Relaxed structures from a DFT study of an adlayer of atomic H on Rh(211)

They can include metastable forms and reference structures, such as a clean host or a free molecule. Learned potentials proposed many of the starting structures, and made any amorphous part.

A slab (H10Rh72), relaxed in rev-vdW-DF2 with the first 36 atoms held:
82
Lattice="10.4379 0 0 -2.0876 10.227 0 0 0 22.5" pbc="T T F"
Rh 9.394 0.852 6
Rh 7.307 2.557 6
Rh 5.219 4.261 6
Rh 3.131 5.966 6
Rh 1.044 7.67 6
Rh -1.044 9.375 6
Rh 3.479 0 6.778
Rh 1.392 1.704 6.778
Rh -0.696 3.409 6.778
Rh 7.654 5.114 6.778
Rh 5.567 6.818 6.778
Rh 3.479 8.523 6.778
Rh 5.915 0.852 7.556
Rh 3.827 2.557 7.556
Rh 1.74 4.261 7.556
Rh -0.348 5.966 7.556
Rh 8.002 7.67 7.556
Rh 5.915 9.375 7.556
Rh 0 0 8.334
Rh 8.35 1.704 8.334
Rh 6.263 3.409 8.334
Rh 4.175 5.114 8.334
Rh 2.088 6.818 8.334
Rh 0 8.523 8.334
Rh 2.436 0.852 9.112
Rh 0.348 2.557 9.112
Rh 8.698 4.261 9.112
Rh 6.611 5.966 9.112
Rh 4.523 7.67 9.112
Rh 2.436 9.375 9.112
Rh 6.959 0 9.89
Rh 4.871 1.704 9.89
Rh 2.783 3.409 9.89
Rh 0.696 5.114 9.89
Rh -1.392 6.818 9.89
Rh 6.959 8.523 9.89
Rh 9.386 0.842 10.649
Rh 7.296 2.543 10.648
Rh 5.208 4.248 10.648
Rh 3.123 5.955 10.649
Rh 1.033 7.657 10.648
Rh -1.055 9.362 10.648
Rh 1.373 1.685 11.415
Rh 9.726 3.387 11.415
Rh 7.636 5.092 11.403
Rh 5.549 6.798 11.415
Rh 3.464 8.501 11.415
Rh 1.374 10.205 11.403
Rh 5.919 0.855 12.185
Rh 3.829 2.562 12.185
Rh 1.745 4.267 12.187
Rh -0.343 5.968 12.185
Rh 8.004 7.675 12.185
Rh 5.92 9.381 12.187
Rh 8.323 1.69 13.039
Rh 6.261 3.406 13.006
Rh 4.166 5.084 13.039
Rh 2.06 6.803 13.039
Rh -0.002 8.52 13.006
Rh 8.341 10.197 13.039
Rh 2.452 0.827 13.733
Rh 8.67 4.272 13.733
Rh 6.627 5.94 13.733
Rh 2.407 9.386 13.733
Rh 0.344 2.552 13.777
Rh 4.519 7.666 13.776
H 0.723 0.868 14.442
H 9.055 2.587 14.442
H 4.898 5.981 14.441
H 2.792 7.7 14.441
Rh 4.85 1.679 14.463
Rh 2.763 3.381 14.47
Rh 0.673 5.088 14.47
Rh 9.025 6.792 14.463
Rh 6.938 8.495 14.47
Rh 4.848 10.202 14.469
H 6.155 1.151 15.526
H 4.07 2.85 15.527
H 1.992 4.571 15.519
H -0.108 6.264 15.527
H 8.246 7.963 15.527
H 6.167 9.685 15.518

A slab (H10Rh72), relaxed in rev-vdW-DF2 with the first 36 atoms held:
82
Lattice="10.4379 0 0 -2.0876 10.227 0 0 0 22.5" pbc="T T F"
Rh 9.394 0.852 6
Rh 7.307 2.557 6
Rh 5.219 4.261 6
Rh 3.131 5.966 6
Rh 1.044 7.67 6
Rh -1.044 9.375 6
Rh 3.479 0 6.778
Rh 1.392 1.704 6.778
Rh -0.696 3.409 6.778
Rh 7.654 5.114 6.778
Rh 5.567 6.818 6.778
Rh 3.479 8.523 6.778
Rh 5.915 0.852 7.556
Rh 3.827 2.557 7.556
Rh 1.74 4.261 7.556
Rh -0.348 5.966 7.556
Rh 8.002 7.67 7.556
Rh 5.915 9.375 7.556
Rh 0 0 8.334
Rh 8.35 1.704 8.334
Rh 6.263 3.409 8.334
Rh 4.175 5.114 8.334
Rh 2.088 6.818 8.334
Rh 0 8.523 8.334
Rh 2.436 0.852 9.112
Rh 0.348 2.557 9.112
Rh 8.698 4.261 9.112
Rh 6.611 5.966 9.112
Rh 4.523 7.67 9.112
Rh 2.436 9.375 9.112
Rh 6.959 0 9.89
Rh 4.871 1.704 9.89
Rh 2.783 3.409 9.89
Rh 0.696 5.114 9.89
Rh -1.392 6.818 9.89
Rh 6.959 8.523 9.89
Rh 9.384 0.841 10.643
Rh 7.295 2.542 10.648
Rh -1.059 9.36 10.649
Rh 5.206 4.246 10.652
Rh 3.121 5.951 10.652
Rh 1.031 7.651 10.652
Rh 1.373 1.68 11.403
Rh 9.723 3.391 11.407
Rh 7.634 5.091 11.412
Rh 5.552 6.798 11.42
Rh 3.463 8.499 11.415
Rh 1.376 10.205 11.403
Rh 5.916 0.855 12.184
Rh 3.827 2.56 12.188
Rh 1.743 4.267 12.189
Rh -0.349 5.968 12.202
Rh 8.007 7.668 12.2
Rh 5.919 9.379 12.181
Rh 10.432 0.007 13.031
Rh 8.353 1.696 13.021
Rh 6.267 3.392 13.014
Rh 4.158 5.082 13.037
Rh 2.065 6.802 13.041
Rh 0.002 8.549 13.025
Rh 2.425 0.846 13.698
Rh 0.33 2.536 13.694
Rh 8.687 4.21 13.714
Rh 6.594 5.942 13.743
Rh 2.419 9.398 13.733
Rh 4.525 7.676 13.777
H 2.797 7.717 14.437
Rh 6.952 0.004 14.462
Rh 4.845 1.681 14.463
Rh 2.74 3.354 14.469
Rh 0.67 5.04 14.474
H 4.875 5.983 14.451
Rh -1.387 6.815 14.536
Rh 6.938 8.533 14.467
H -0.301 8.161 14.704
H 7.938 5.425 14.937
H 6.164 1.181 15.515
H 4.023 2.811 15.543
H 6.2 9.743 15.508
H 1.941 4.489 15.557
H -0.157 6.139 15.584
H 8.149 7.887 15.583

A slab (H10Rh72), relaxed in rev-vdW-DF2 with the first 36 atoms held:
82
Lattice="10.4379 0 0 -2.0876 10.227 0 0 0 22.5" pbc="T T F"
Rh 9.394 0.852 6
Rh 7.307 2.557 6
Rh 5.219 4.261 6
Rh 3.131 5.966 6
Rh 1.044 7.67 6
Rh -1.044 9.375 6
Rh 3.479 0 6.778
Rh 1.392 1.704 6.778
Rh -0.696 3.409 6.778
Rh 7.654 5.114 6.778
Rh 5.567 6.818 6.778
Rh 3.479 8.522 6.778
Rh 5.915 0.852 7.556
Rh 3.827 2.557 7.556
Rh 1.74 4.261 7.556
Rh -0.348 5.966 7.556
Rh 8.002 7.67 7.556
Rh 5.915 9.375 7.556
Rh 0 0 8.334
Rh 8.35 1.704 8.334
Rh 6.263 3.409 8.334
Rh 4.175 5.114 8.334
Rh 2.088 6.818 8.334
Rh 0 8.522 8.334
Rh 2.436 0.852 9.112
Rh 0.348 2.557 9.112
Rh 8.698 4.261 9.112
Rh 6.611 5.966 9.112
Rh 4.523 7.67 9.112
Rh 2.436 9.375 9.112
Rh 6.959 0 9.89
Rh 4.871 1.704 9.89
Rh 2.783 3.409 9.89
Rh 0.696 5.114 9.89
Rh -1.392 6.818 9.89
Rh 6.959 8.522 9.89
Rh 9.386 0.84 10.654
Rh 7.298 2.544 10.651
Rh 5.205 4.247 10.652
Rh 3.123 5.953 10.654
Rh 1.035 7.658 10.651
Rh -1.057 9.361 10.652
Rh 1.377 1.688 11.407
Rh 9.726 3.386 11.418
Rh 7.635 5.092 11.409
Rh 5.552 6.802 11.407
Rh 3.463 8.499 11.418
Rh 1.373 10.205 11.409
Rh 5.919 0.855 12.185
Rh 3.826 2.559 12.187
Rh 1.741 4.264 12.191
Rh -0.344 5.968 12.185
Rh 8.001 7.672 12.187
Rh 5.917 9.377 12.191
Rh 8.329 1.685 13.05
Rh 6.253 3.413 13.015
Rh 4.179 5.1 13.019
Rh 2.067 6.798 13.05
Rh -0.01 8.526 13.015
Rh -2.084 10.214 13.019
Rh 2.428 0.811 13.72
Rh 8.677 4.273 13.734
Rh 6.603 5.924 13.72
Rh 2.414 9.386 13.734
Rh 0.327 2.532 13.751
Rh 4.502 7.646 13.751
Rh 4.857 1.68 14.462
H 9.041 2.58 14.456
Rh 2.78 3.403 14.471
Rh 0.671 5.097 14.47
Rh 9.032 6.794 14.462
H 2.778 7.694 14.456
Rh 6.956 8.516 14.471
Rh 4.847 10.21 14.47
H 1.641 1.984 14.927
H 5.816 7.096 14.927
H 6.186 1.189 15.51
H 4.156 2.946 15.473
H 2.045 4.652 15.477
H -0.077 6.302 15.51
H 8.332 8.06 15.472
H 6.221 9.766 15.477

A slab (H10Rh72), relaxed in rev-vdW-DF2 with the first 36 atoms held:
82
Lattice="10.4379 0 0 -2.0876 10.227 0 0 0 22.5" pbc="T T F"
Rh 9.394 0.852 6
Rh 7.307 2.557 6
Rh 5.219 4.261 6
Rh 3.131 5.966 6
Rh 1.044 7.67 6
Rh -1.044 9.375 6
Rh 3.479 0 6.778
Rh 1.392 1.704 6.778
Rh -0.696 3.409 6.778
Rh 7.654 5.114 6.778
Rh 5.567 6.818 6.778
Rh 3.479 8.522 6.778
Rh 5.915 0.852 7.556
Rh 3.827 2.557 7.556
Rh 1.74 4.261 7.556
Rh -0.348 5.966 7.556
Rh 8.002 7.67 7.556
Rh 5.915 9.375 7.556
Rh 0 0 8.334
Rh 8.35 1.704 8.334
Rh 6.263 3.409 8.334
Rh 4.175 5.114 8.334
Rh 2.088 6.818 8.334
Rh 0 8.522 8.334
Rh 2.436 0.852 9.112
Rh 0.348 2.557 9.112
Rh 8.698 4.261 9.112
Rh 6.611 5.966 9.112
Rh 4.523 7.67 9.112
Rh 2.436 9.375 9.112
Rh 6.959 0 9.89
Rh 4.871 1.704 9.89
Rh 2.783 3.409 9.89
Rh 0.696 5.114 9.89
Rh -1.392 6.818 9.89
Rh 6.959 8.522 9.89
Rh 9.383 0.836 10.646
Rh 7.295 2.542 10.646
Rh 5.206 4.247 10.646
Rh 3.12 5.95 10.646
Rh 1.032 7.656 10.646
Rh -1.057 9.361 10.646
Rh 1.379 1.689 11.407
Rh 9.726 3.39 11.407
Rh 7.639 5.093 11.407
Rh 5.554 6.803 11.407
Rh 3.463 8.503 11.407
Rh 1.376 10.207 11.407
Rh 5.917 0.854 12.189
Rh 3.825 2.56 12.184
Rh 1.743 4.259 12.184
Rh -0.346 5.968 12.189
Rh 8 7.673 12.184
Rh 5.919 9.373 12.184
Rh 0.009 0.011 13.009
Rh 8.349 1.706 13.008
Rh 6.264 3.408 13.008
Rh 4.185 5.125 13.009
Rh 2.087 6.819 13.008
Rh 0.002 8.522 13.008
Rh 2.412 0.804 13.715
Rh 0.305 2.524 13.715
Rh 8.681 4.24 13.684
Rh 6.587 5.917 13.716
Rh 4.481 7.637 13.715
Rh 2.419 9.354 13.684
Rh 6.94 0.003 14.475
Rh 4.878 1.687 14.474
Rh 2.787 3.414 14.529
Rh 0.677 5.117 14.475
Rh -1.384 6.8 14.475
Rh 6.963 8.527 14.529
H 4.472 3.341 15.033
H 2.379 5.049 15.035
H 8.647 8.455 15.033
H 6.555 10.163 15.034
H 3.129 1.703 15.132
H 1.043 3.406 15.132
H 7.304 6.817 15.132
H 5.218 8.519 15.132
H 6.266 1.282 15.473
H 0.004 6.397 15.472

A slab (H12Rh72), relaxed in rev-vdW-DF2 with the first 36 atoms held:
84
Lattice="10.4379 0 0 -2.0876 10.227 0 0 0 22.5" pbc="T T F"
Rh 9.394 0.852 6
Rh 7.307 2.557 6
Rh 5.219 4.261 6
Rh 3.131 5.966 6
Rh 1.044 7.67 6
Rh -1.044 9.375 6
Rh 3.479 0 6.778
Rh 1.392 1.704 6.778
Rh -0.696 3.409 6.778
Rh 7.654 5.114 6.778
Rh 5.567 6.818 6.778
Rh 3.479 8.523 6.778
Rh 5.915 0.852 7.556
Rh 3.827 2.557 7.556
Rh 1.74 4.261 7.556
Rh -0.348 5.966 7.556
Rh 8.002 7.67 7.556
Rh 5.915 9.375 7.556
Rh 0 0 8.334
Rh 8.35 1.704 8.334
Rh 6.263 3.409 8.334
Rh 4.175 5.114 8.334
Rh 2.088 6.818 8.334
Rh 0 8.523 8.334
Rh 2.436 0.852 9.112
Rh 0.348 2.557 9.112
Rh 8.698 4.261 9.112
Rh 6.611 5.966 9.112
Rh 4.523 7.67 9.112
Rh 2.436 9.375 9.112
Rh 6.959 0 9.89
Rh 4.871 1.704 9.89
Rh 2.783 3.409 9.89
Rh 0.696 5.114 9.89
Rh -1.392 6.818 9.89
Rh 6.959 8.523 9.89
Rh 9.38 0.835 10.646
Rh 7.293 2.543 10.649
Rh 5.208 4.252 10.648
Rh 3.121 5.95 10.65
Rh 1.035 7.659 10.647
Rh -1.054 9.36 10.65
Rh 1.375 1.683 11.41
Rh 9.727 3.386 11.404
Rh 7.635 5.093 11.415
Rh 5.552 6.804 11.409
Rh 3.464 8.499 11.418
Rh 1.373 10.205 11.418
Rh 5.915 0.853 12.2
Rh 3.827 2.56 12.183
Rh 1.74 4.26 12.185
Rh -0.344 5.967 12.179
Rh 8.002 7.671 12.202
Rh 5.915 9.375 12.195
Rh 0.002 0.018 13.021
Rh 8.368 1.717 13.025
Rh 6.244 3.386 13.041
Rh 4.166 5.111 13.01
Rh 2.086 6.806 13.004
Rh -0.018 8.496 13.042
Rh 0.325 2.567 13.725
Rh 8.718 4.253 13.732
Rh 6.595 5.93 13.746
Rh 4.494 7.63 13.733
Rh 2.408 9.359 13.749
Rh 2.427 0.84 13.754
Rh 6.948 0.01 14.496
Rh 4.839 1.7 14.471
Rh 2.786 3.424 14.47
H 6.986 4.252 14.451
Rh 0.684 5.106 14.463
Rh 9.048 6.774 14.468
Rh 6.97 8.505 14.496
H 0.684 9.37 14.467
H 8.12 1.282 14.699
H 7.984 9.901 14.696
H 1.63 2.02 14.927
H 5.82 7.134 14.938
H 3.743 8.83 14.934
H 6.103 1.124 15.549
H 4.166 2.971 15.476
H 2.071 4.687 15.468
H -0.063 6.307 15.518
H 8.219 7.888 15.552

A slab (H12Rh72), relaxed in rev-vdW-DF2 with the first 36 atoms held:
84
Lattice="10.4379 0 0 -2.0876 10.227 0 0 0 22.5" pbc="T T F"
Rh 9.394 0.852 6
Rh 7.307 2.557 6
Rh 5.219 4.261 6
Rh 3.131 5.966 6
Rh 1.044 7.67 6
Rh -1.044 9.375 6
Rh 3.479 0 6.778
Rh 1.392 1.704 6.778
Rh -0.696 3.409 6.778
Rh 7.654 5.114 6.778
Rh 5.567 6.818 6.778
Rh 3.479 8.523 6.778
Rh 5.915 0.852 7.556
Rh 3.827 2.557 7.556
Rh 1.74 4.261 7.556
Rh -0.348 5.966 7.556
Rh 8.002 7.67 7.556
Rh 5.915 9.375 7.556
Rh 0 0 8.334
Rh 8.35 1.704 8.334
Rh 6.263 3.409 8.334
Rh 4.175 5.114 8.334
Rh 2.088 6.818 8.334
Rh 0 8.523 8.334
Rh 2.436 0.852 9.112
Rh 0.348 2.557 9.112
Rh 8.698 4.261 9.112
Rh 6.611 5.966 9.112
Rh 4.523 7.67 9.112
Rh 2.436 9.375 9.112
Rh 6.959 0 9.89
Rh 4.871 1.704 9.89
Rh 2.783 3.409 9.89
Rh 0.696 5.114 9.89
Rh -1.392 6.818 9.89
Rh 6.959 8.523 9.89
Rh 9.385 0.842 10.649
Rh 7.296 2.546 10.649
Rh 3.123 5.956 10.645
Rh 1.033 7.661 10.648
Rh -1.05 9.364 10.645
Rh 5.21 4.248 10.653
Rh 1.374 1.683 11.42
Rh 9.722 3.39 11.417
Rh 7.641 5.098 11.409
Rh 5.551 6.794 11.415
Rh 3.461 8.502 11.416
Rh 1.38 10.212 11.405
Rh 5.916 0.858 12.191
Rh 3.824 2.552 12.19
Rh 1.745 4.267 12.185
Rh -0.346 5.97 12.186
Rh 8.007 7.674 12.185
Rh 5.918 9.382 12.184
Rh 8.33 1.69 13.037
Rh 6.261 3.387 13.032
Rh 4.15 5.114 13.033
Rh 2.073 6.801 13.043
Rh -0.003 8.516 13.001
Rh 8.337 10.199 13.03
Rh 2.416 0.82 13.747
Rh 4.532 7.667 13.737
Rh 2.413 9.35 13.749
Rh 0.348 2.557 13.777
Rh 8.694 4.245 13.754
Rh 6.592 5.975 13.752
H 5.469 4.588 14.199
H 0.702 0.87 14.454
Rh 4.859 1.686 14.481
H 9.056 2.573 14.462
Rh 2.759 3.395 14.468
Rh 0.692 5.1 14.469
Rh -1.383 6.828 14.469
H 2.808 7.671 14.456
Rh 6.928 8.502 14.467
Rh 4.861 10.207 14.469
H 7.905 5.443 14.941
H 3.725 0.29 14.96
H 6.235 1.23 15.485
H 4.078 2.878 15.517
H 2.038 4.621 15.503
H 0.004 6.389 15.461
H 8.317 8.076 15.471
H 6.199 9.729 15.506

A slab (H12Rh72), relaxed in rev-vdW-DF2 with the first 36 atoms held:
84
Lattice="10.4379 0 0 -2.0876 10.227 0 0 0 22.5" pbc="T T F"
Rh 9.394 0.852 6
Rh 7.307 2.557 6
Rh 5.219 4.261 6
Rh 3.131 5.966 6
Rh 1.044 7.67 6
Rh -1.044 9.375 6
Rh 3.479 0 6.778
Rh 1.392 1.704 6.778
Rh -0.696 3.409 6.778
Rh 7.654 5.114 6.778
Rh 5.567 6.818 6.778
Rh 3.479 8.523 6.778
Rh 5.915 0.852 7.556
Rh 3.827 2.557 7.556
Rh 1.74 4.261 7.556
Rh -0.348 5.966 7.556
Rh 8.002 7.67 7.556
Rh 5.915 9.375 7.556
Rh 0 0 8.334
Rh 8.35 1.704 8.334
Rh 6.263 3.409 8.334
Rh 4.175 5.114 8.334
Rh 2.088 6.818 8.334
Rh 0 8.523 8.334
Rh 2.436 0.852 9.112
Rh 0.348 2.557 9.112
Rh 8.698 4.261 9.112
Rh 6.611 5.966 9.112
Rh 4.523 7.67 9.112
Rh 2.436 9.375 9.112
Rh 6.959 0 9.89
Rh 4.871 1.704 9.89
Rh 2.783 3.409 9.89
Rh 0.696 5.114 9.89
Rh -1.392 6.818 9.89
Rh 6.959 8.523 9.89
Rh 9.385 0.836 10.649
Rh 3.122 5.954 10.644
Rh 1.034 7.661 10.643
Rh -1.051 9.365 10.647
Rh 7.294 2.542 10.656
Rh 5.211 4.247 10.656
Rh 1.378 1.689 11.411
Rh 9.719 3.388 11.413
Rh 7.638 5.099 11.421
Rh 5.553 6.789 11.423
Rh 3.463 8.498 11.407
Rh 1.377 10.211 11.406
Rh 5.909 0.849 12.195
Rh 3.827 2.55 12.195
Rh 1.745 4.263 12.182
Rh -0.348 5.972 12.182
Rh 8.003 7.675 12.191
Rh 5.916 9.378 12.19
Rh 8.362 1.682 13.031
Rh 4.134 5.12 13.035
Rh 2.088 6.82 13.012
Rh 0.005 8.509 13.006
Rh 8.338 10.21 13.04
Rh 6.244 3.382 13.058
Rh 2.405 0.816 13.745
Rh 0.348 2.568 13.739
Rh 4.478 7.678 13.727
Rh 2.42 9.323 13.715
Rh 8.738 4.25 13.758
Rh 6.593 5.961 13.789
H 7.602 2.857 14.201
H 5.453 4.588 14.207
H 0.676 0.873 14.456
Rh 4.833 1.661 14.491
Rh 2.759 3.391 14.47
Rh 0.707 5.103 14.461
Rh -1.362 6.837 14.471
Rh 6.95 8.541 14.481
Rh 4.839 10.193 14.472
H 3.711 0.266 14.941
H 7.929 5.428 14.932
H 5.788 7.13 14.931
H 0.047 6.42 15.439
H 8.392 8.154 15.422
H 6.154 1.139 15.534
H 4.059 2.85 15.531
H 2.058 4.633 15.497
H 6.23 9.806 15.477

A slab (H12Rh72), relaxed in rev-vdW-DF2 with the first 36 atoms held:
84
Lattice="10.4379 0 0 -2.0876 10.227 0 0 0 22.5" pbc="T T F"
Rh 9.394 0.852 6
Rh 7.307 2.557 6
Rh 5.219 4.261 6
Rh 3.131 5.966 6
Rh 1.044 7.67 6
Rh -1.044 9.375 6
Rh 3.479 0 6.778
Rh 1.392 1.704 6.778
Rh -0.696 3.409 6.778
Rh 7.654 5.114 6.778
Rh 5.567 6.818 6.778
Rh 3.479 8.522 6.778
Rh 5.915 0.852 7.556
Rh 3.827 2.557 7.556
Rh 1.74 4.261 7.556
Rh -0.348 5.966 7.556
Rh 8.002 7.67 7.556
Rh 5.915 9.375 7.556
Rh 0 0 8.334
Rh 8.35 1.704 8.334
Rh 6.263 3.409 8.334
Rh 4.175 5.114 8.334
Rh 2.088 6.818 8.334
Rh 0 8.522 8.334
Rh 2.436 0.852 9.112
Rh 0.348 2.557 9.112
Rh 8.698 4.261 9.112
Rh 6.611 5.966 9.112
Rh 4.523 7.67 9.112
Rh 2.436 9.375 9.112
Rh 6.959 0 9.89
Rh 4.871 1.704 9.89
Rh 2.783 3.409 9.89
Rh 0.696 5.114 9.89
Rh -1.392 6.818 9.89
Rh 6.959 8.522 9.89
Rh 9.387 0.843 10.648
Rh 7.296 2.546 10.648
Rh 5.211 4.248 10.648
Rh 3.124 5.957 10.648
Rh 1.033 7.66 10.648
Rh -1.052 9.362 10.648
Rh 1.376 1.683 11.419
Rh 9.724 3.389 11.419
Rh 7.641 5.097 11.404
Rh 5.551 6.796 11.419
Rh 3.461 8.502 11.419
Rh 1.378 10.21 11.404
Rh 5.916 0.854 12.187
Rh 3.829 2.558 12.187
Rh 1.743 4.266 12.185
Rh -0.347 5.968 12.187
Rh 8.004 7.672 12.187
Rh 5.919 9.379 12.185
Rh 8.325 1.686 13.036
Rh 6.256 3.401 13.006
Rh 4.162 5.085 13.036
Rh 2.062 6.8 13.036
Rh -0.006 8.515 13.006
Rh 8.338 10.198 13.036
Rh 2.421 0.827 13.75
Rh 8.676 4.242 13.75
Rh 6.596 5.94 13.75
Rh 2.414 9.355 13.75
Rh 0.347 2.555 13.776
Rh 4.522 7.669 13.776
H 0.707 0.867 14.458
Rh 4.872 1.706 14.47
H 9.059 2.571 14.458
Rh 2.766 3.397 14.468
Rh 0.687 5.094 14.468
H 4.882 5.981 14.458
Rh -1.391 6.819 14.471
H 2.796 7.684 14.458
Rh 6.941 8.51 14.468
Rh 4.862 10.207 14.468
H 3.725 0.301 14.954
H 7.9 5.414 14.954
H 6.247 1.249 15.473
H 4.149 2.962 15.473
H 2.033 4.62 15.501
H -0.016 6.362 15.473
H 8.325 8.075 15.473
H 6.208 9.734 15.5

A slab (H12Rh72), relaxed in rev-vdW-DF2 with the first 36 atoms held:
84
Lattice="10.4379 0 0 -2.0876 10.227 0 0 0 22.5" pbc="T T F"
Rh 9.394 0.852 6
Rh 7.307 2.557 6
Rh 5.219 4.261 6
Rh 3.131 5.966 6
Rh 1.044 7.67 6
Rh -1.044 9.375 6
Rh 3.479 0 6.778
Rh 1.392 1.704 6.778
Rh -0.696 3.409 6.778
Rh 7.654 5.114 6.778
Rh 5.567 6.818 6.778
Rh 3.479 8.522 6.778
Rh 5.915 0.852 7.556
Rh 3.827 2.557 7.556
Rh 1.74 4.261 7.556
Rh -0.348 5.966 7.556
Rh 8.002 7.67 7.556
Rh 5.915 9.375 7.556
Rh 0 0 8.334
Rh 8.35 1.704 8.334
Rh 6.263 3.409 8.334
Rh 4.175 5.114 8.334
Rh 2.088 6.818 8.334
Rh 0 8.522 8.334
Rh 2.436 0.852 9.112
Rh 0.348 2.557 9.112
Rh 8.698 4.261 9.112
Rh 6.611 5.966 9.112
Rh 4.523 7.67 9.112
Rh 2.436 9.375 9.112
Rh 6.959 0 9.89
Rh 4.871 1.704 9.89
Rh 2.783 3.409 9.89
Rh 0.696 5.114 9.89
Rh -1.392 6.818 9.89
Rh 6.959 8.522 9.89
Rh 9.385 0.84 10.654
Rh 7.297 2.545 10.654
Rh 5.21 4.25 10.654
Rh 3.122 5.954 10.654
Rh 1.034 7.659 10.654
Rh -1.053 9.363 10.654
Rh 1.378 1.687 11.416
Rh 9.728 3.392 11.416
Rh 7.64 5.096 11.415
Rh 5.553 6.8 11.416
Rh 3.466 8.505 11.416
Rh 1.377 10.209 11.416
Rh 5.914 0.851 12.191
Rh 3.826 2.555 12.191
Rh 1.739 4.26 12.19
Rh -0.349 5.964 12.191
Rh 8.001 7.669 12.191
Rh 5.913 9.373 12.191
Rh 8.343 1.696 13.017
Rh 6.256 3.4 13.02
Rh 4.167 5.104 13.02
Rh 2.081 6.809 13.017
Rh -0.007 8.513 13.021
Rh 8.343 10.218 13.021
Rh 2.404 0.813 13.745
Rh 0.317 2.519 13.744
Rh 8.668 4.223 13.744
Rh 6.58 5.928 13.744
Rh 4.492 7.633 13.744
Rh 2.405 9.336 13.744
Rh 6.974 0.019 14.473
Rh 4.884 1.721 14.474
Rh 2.797 3.425 14.473
Rh 0.712 5.133 14.473
Rh -1.378 6.836 14.474
Rh 6.973 8.539 14.474
H 3.698 0.267 14.911
H 1.61 1.973 14.91
H -0.475 3.677 14.91
H 7.876 5.383 14.909
H 5.786 7.089 14.91
H 3.699 8.792 14.909
H 6.34 1.373 15.4
H 4.243 3.066 15.411
H 2.165 4.782 15.401
H 0.077 6.486 15.4
H 8.418 8.18 15.411
H 6.34 9.895 15.401

A slab (H12Rh72), relaxed in rev-vdW-DF2 with the first 36 atoms held:
84
Lattice="10.4379 0 0 -2.0876 10.227 0 0 0 22.5" pbc="T T F"
Rh 9.394 0.852 6
Rh 7.307 2.557 6
Rh 5.219 4.261 6
Rh 3.131 5.966 6
Rh 1.044 7.67 6
Rh -1.044 9.375 6
Rh 3.479 0 6.778
Rh 1.392 1.704 6.778
Rh -0.696 3.409 6.778
Rh 7.654 5.114 6.778
Rh 5.567 6.818 6.778
Rh 3.479 8.522 6.778
Rh 5.915 0.852 7.556
Rh 3.827 2.557 7.556
Rh 1.74 4.261 7.556
Rh -0.348 5.966 7.556
Rh 8.002 7.67 7.556
Rh 5.915 9.375 7.556
Rh 0 0 8.334
Rh 8.35 1.704 8.334
Rh 6.263 3.409 8.334
Rh 4.175 5.114 8.334
Rh 2.088 6.818 8.334
Rh 0 8.522 8.334
Rh 2.436 0.852 9.112
Rh 0.348 2.557 9.112
Rh 8.698 4.261 9.112
Rh 6.611 5.966 9.112
Rh 4.523 7.67 9.112
Rh 2.436 9.375 9.112
Rh 6.959 0 9.89
Rh 4.871 1.704 9.89
Rh 2.783 3.409 9.89
Rh 0.696 5.114 9.89
Rh -1.392 6.818 9.89
Rh 6.959 8.522 9.89
Rh 9.384 0.833 10.65
Rh 7.294 2.544 10.65
Rh 5.208 4.251 10.649
Rh 1.034 7.659 10.65
Rh 3.121 5.949 10.651
Rh -1.054 9.364 10.65
Rh 1.378 1.686 11.406
Rh 9.727 3.388 11.407
Rh 7.635 5.091 11.414
Rh 5.553 6.805 11.413
Rh 3.463 8.498 11.417
Rh 1.375 10.207 11.42
Rh 5.917 0.851 12.201
Rh 3.83 2.558 12.187
Rh 1.741 4.259 12.186
Rh -0.347 5.97 12.184
Rh 8.004 7.672 12.188
Rh 5.912 9.376 12.203
Rh 8.371 1.715 13.016
Rh 6.245 3.388 13.046
Rh 4.164 5.107 13.012
Rh 2.089 6.804 13.008
Rh -0.021 8.499 13.041
Rh 8.34 10.226 13.019
Rh 0.319 2.55 13.721
Rh 8.719 4.256 13.734
Rh 6.598 5.937 13.747
Rh 4.488 7.622 13.74
Rh 2.414 9.359 13.744
Rh 2.418 0.832 13.753
Rh 6.967 0.021 14.539
Rh 4.842 1.698 14.473
Rh 2.779 3.415 14.47
H 6.983 4.261 14.454
Rh 0.68 5.101 14.461
Rh 9.044 6.795 14.469
Rh 6.978 8.501 14.477
H 0.686 9.376 14.466
H 8.064 1.347 14.703
H 1.616 2.007 14.927
H 5.805 7.091 14.925
H 3.745 8.851 14.939
H 4.154 2.962 15.481
H 2.062 4.676 15.47
H -0.056 6.315 15.505
H 8.342 8.052 15.489
H 6.087 1.122 15.578
H 6.169 9.637 15.554
